Relaxed structures: P42/nmc HfO2(001) on I-42m Cu2CdSnS4(001)

5 cells of HfO2(001) on 2 of Cu2CdSnS4(001), with [2-10] along [110]; the film is strained by −1.4% and −1.4% in the plane and +0.8% along its normal. The learned potential PET-MAD placed the film on the substrate, for up to three pairs of terminations. DFT then relaxed up to 6 Å on each side of the interface, with the rest of the substrate held and the rest of the film rigid, and the same atoms of each slab alone.

The interface (10 Cd, 20 Cu, 35 Hf, 70 O, 40 S and 10 Sn atoms), relaxed in r2SCAN+rVV10:
185
Lattice="5.559 5.559 0 -5.559 5.559 0 0 0 60.48" pbc="T T F"
Cu 0.001 2.786 7.764
S -3.994 4.215 7.843
S 1.565 4.215 7.843
S -1.553 6.904 7.844
S 4.006 6.904 7.844
Cu 0.001 8.345 7.764
Cd -5.557 5.559 9.349
Cd 0.002 5.559 9.349
Sn -2.776 2.78 9.378
Sn -2.776 8.339 9.378
S -1.428 4.121 10.905
S -4.121 6.993 10.906
S 1.438 6.993 10.906
S -1.428 9.68 10.905
Cu 0.003 2.775 12.08
Cu -2.775 5.553 12.077
Cu 2.784 5.553 12.077
Cu 0.003 8.334 12.08
S -1.342 1.342 13.277
S -4.217 4.217 13.277
S 1.342 4.217 13.277
S -1.342 6.901 13.277
Sn 0 0 14.797
Cd -2.779 2.78 14.797
Cd 2.78 2.78 14.797
Sn 0 5.559 14.797
S 1.342 1.342 16.317
S -1.342 4.217 16.317
S 4.217 4.217 16.317
S 1.342 6.901 16.317
Cu 0 2.78 17.511
Cu -2.78 5.559 17.511
Cu 2.78 5.559 17.511
Cu 0 8.338 17.511
S -1.437 1.437 18.706
S -4.122 4.122 18.706
S 1.437 4.122 18.706
S -1.437 6.996 18.706
Cd 0 0 20.225
Sn -2.779 2.78 20.225
Sn 2.78 2.78 20.225
Cd 0 5.559 20.225
S 1.437 1.437 21.745
S -1.437 4.122 21.745
S 4.122 4.122 21.745
S 1.437 6.996 21.745
Cu 0 2.78 22.939
Cu -2.78 5.559 22.939
Cu 2.78 5.559 22.939
Cu 0 8.338 22.939
S -1.342 1.342 24.134
S -4.217 4.217 24.134
S 1.342 4.217 24.134
S -1.342 6.901 24.134
Sn 0 0 25.654
Cd -2.779 2.78 25.654
Cd 2.779 2.78 25.654
Sn 0 5.559 25.654
S 1.342 1.342 27.173
S -1.342 4.217 27.173
S 4.217 4.217 27.173
S 1.342 6.901 27.173
Cu 0.047 2.826 28.362
Cu -2.807 5.542 28.379
Cu 2.806 5.575 28.378
Cu -0.047 8.292 28.362
S -1.336 1.42 29.529
S 1.338 9.694 29.531
S 1.499 4.11 29.581
S -1.499 7.007 29.581
Sn -2.776 2.779 30.928
Cd 0.002 5.561 31.029
Sn 2.776 2.775 31.205
Cd -0.003 11.112 31.223
S -1.868 4.476 32.392
S 1.88 6.637 32.391
S 1.245 1.628 32.759
S -1.246 9.473 32.762
Cu -0.366 3.025 33.036
Cu 0.364 8.074 33.034
O 2.119 4.476 35.018
O -2.124 6.58 35.016
O 0.006 11.092 34.991
O -1.083 3.178 35.052
O 1.068 7.888 35.053
Hf 3.877 4.963 35.864
Hf -3.87 6.096 35.876
Hf 0.571 3.849 36.036
Hf -0.574 7.207 36.036
Hf 2.776 8.308 36.027
O 1.139 2.148 36.921
O -3.315 4.467 36.911
O 3.282 6.579 36.896
O -1.172 8.901 36.913
O -0.012 5.524 36.971
O -1.145 3.272 37.641
O -2.159 6.67 37.645
O 1.123 7.777 37.64
O -0.017 11.083 37.613
O 2.134 4.379 37.651
Hf -0.516 1.619 38.625
Hf -1.633 4.986 38.626
Hf 1.691 6.089 38.623
Hf -2.75 8.32 38.63
Hf 0.579 9.46 38.624
O 1.138 2.193 39.643
O -3.31 4.43 39.636
O 3.367 6.637 39.63
O -1.078 8.874 39.64
O 0.028 5.534 39.654
O -1.084 3.315 40.221
O 2.257 4.421 40.221
O -5.529 5.535 40.211
O -2.195 6.646 40.22
O 1.146 7.752 40.222
Hf -2.749 2.757 41.247
Hf 0.586 3.869 41.247
Hf 3.921 4.981 41.247
Hf -3.861 6.093 41.247
Hf -0.526 7.204 41.247
O 1.143 2.201 42.298
O -3.304 4.425 42.298
O 0.031 5.537 42.298
O 3.367 6.649 42.298
O -1.081 8.872 42.298
O -1.081 3.314 42.793
O 2.254 4.426 42.793
O -5.528 5.537 42.793
O -2.193 6.649 42.793
O 1.142 7.761 42.793
Hf -0.526 1.645 43.844
Hf -1.638 4.981 43.844
Hf 1.697 6.093 43.844
Hf -2.75 8.316 43.844
Hf 0.585 9.428 43.844
O 1.142 2.203 44.895
O -3.305 4.427 44.895
O 0.03 5.539 44.895
O 3.365 6.651 44.895
O -1.082 8.874 44.895
O -1.082 3.314 45.39
O 2.254 4.426 45.39
O -5.529 5.538 45.39
O -2.194 6.65 45.39
O 1.142 7.761 45.39
Hf -2.749 2.757 46.441
Hf 0.586 3.869 46.441
Hf 3.921 4.981 46.441
Hf -3.861 6.093 46.441
Hf -0.526 7.204 46.441
O 1.147 2.203 47.468
O -3.3 4.427 47.468
O 0.036 5.539 47.468
O 3.371 6.65 47.468
O -1.076 8.874 47.468
O -1.078 3.316 48.051
O 2.257 4.428 48.051
O -5.525 5.54 48.051
O -2.19 6.651 48.051
O 1.146 7.763 48.051
Hf -0.533 1.643 49.066
Hf -1.645 4.978 49.066
Hf 1.691 6.09 49.066
Hf -2.756 8.313 49.066
Hf 0.579 9.425 49.066
O 1.129 2.221 50.058
O -3.318 4.445 50.058
O 0.017 5.557 50.058
O 3.353 6.668 50.058
O -1.095 8.892 50.058
O -1.096 3.335 50.767
O 2.24 4.447 50.767
O -5.543 5.559 50.767
O -2.208 6.671 50.767
O 1.128 7.782 50.767
Hf -2.762 2.773 51.723
Hf 0.573 3.885 51.723
Hf 3.908 4.997 51.723
Hf -3.874 6.109 51.723
Hf -0.539 7.221 51.723
O 1.127 2.219 52.688
O -3.32 4.442 52.688
O 0.016 5.554 52.688
O 3.351 6.666 52.688
O -1.096 8.889 52.688

The strained slab of P42/nmc HfO2(001) alone (35 Hf and 70 O atoms), relaxed in r2SCAN+rVV10:
105
Lattice="5.559 5.559 0 -5.559 5.559 0 0 0 30.72" pbc="T T F"
O -1.072 3.294 6.529
O 2.264 4.406 6.53
O -2.183 6.629 6.529
O 1.152 7.741 6.529
O 0.04 11.076 6.53
Hf 0.593 3.848 7.488
Hf 3.929 4.96 7.489
Hf -3.853 6.072 7.489
Hf -0.518 7.184 7.488
Hf 2.817 8.296 7.488
O 1.164 2.186 8.445
O -3.283 4.409 8.444
O 0.052 5.521 8.444
O 3.388 6.633 8.444
O -1.06 8.856 8.445
O -1.055 3.299 9.152
O 2.28 4.411 9.152
O -5.503 5.522 9.152
O -2.168 6.633 9.152
O 1.167 7.745 9.151
Hf -0.51 1.628 10.141
Hf -1.622 4.963 10.141
Hf 1.714 6.075 10.142
Hf -2.733 8.298 10.141
Hf 0.602 9.41 10.141
O 1.159 2.18 11.158
O -3.288 4.403 11.157
O 0.048 5.515 11.157
O 3.383 6.627 11.157
O -1.064 8.85 11.158
O -1.065 3.293 11.737
O 2.27 4.405 11.737
O -5.512 5.516 11.737
O -2.177 6.627 11.737
O 1.159 7.739 11.737
Hf -2.737 2.749 12.764
Hf 0.598 3.861 12.764
Hf 3.934 4.973 12.764
Hf -3.849 6.085 12.764
Hf -0.513 7.196 12.764
O 1.155 2.193 13.815
O -3.292 4.417 13.815
O 0.043 5.529 13.815
O 3.379 6.641 13.815
O -1.068 8.864 13.815
O -1.069 3.306 14.31
O 2.267 4.418 14.31
O -5.516 5.529 14.31
O -2.181 6.641 14.31
O 1.155 7.753 14.31
Hf -0.514 1.637 15.361
Hf -1.626 4.973 15.361
Hf 1.709 6.085 15.361
Hf -2.738 8.308 15.361
Hf 0.598 9.42 15.361
O 1.154 2.195 16.412
O -3.293 4.419 16.412
O 0.042 5.531 16.412
O 3.378 6.643 16.412
O -1.069 8.866 16.412
O -1.069 3.306 16.907
O 2.266 4.418 16.907
O -5.517 5.53 16.907
O -2.181 6.642 16.907
O 1.154 7.753 16.907
Hf -2.737 2.749 17.957
Hf 0.598 3.861 17.957
Hf 3.934 4.973 17.957
Hf -3.849 6.085 17.957
Hf -0.513 7.196 17.957
O 1.16 2.195 18.985
O -3.287 4.419 18.985
O 0.048 5.531 18.985
O 3.383 6.642 18.985
O -1.064 8.866 18.985
O -1.065 3.308 19.567
O 2.27 4.42 19.567
O -5.513 5.532 19.567
O -2.177 6.643 19.567
O 1.158 7.755 19.567
Hf -0.52 1.635 20.583
Hf -1.632 4.97 20.583
Hf 1.703 6.082 20.583
Hf -2.744 8.305 20.583
Hf 0.591 9.417 20.583
O 1.141 2.213 21.575
O -3.306 4.437 21.575
O 0.03 5.549 21.575
O 3.365 6.66 21.575
O -1.082 8.884 21.575
O -1.083 3.327 22.284
O 2.252 4.439 22.284
O -5.531 5.551 22.284
O -2.195 6.663 22.284
O 1.14 7.774 22.284
Hf -2.75 2.765 23.24
Hf 0.585 3.877 23.24
Hf 3.921 4.989 23.24
Hf -3.862 6.101 23.24
Hf -0.526 7.213 23.24
O 1.14 2.211 24.204
O -3.307 4.434 24.204
O 0.028 5.546 24.204
O 3.363 6.658 24.204
O -1.084 8.881 24.204
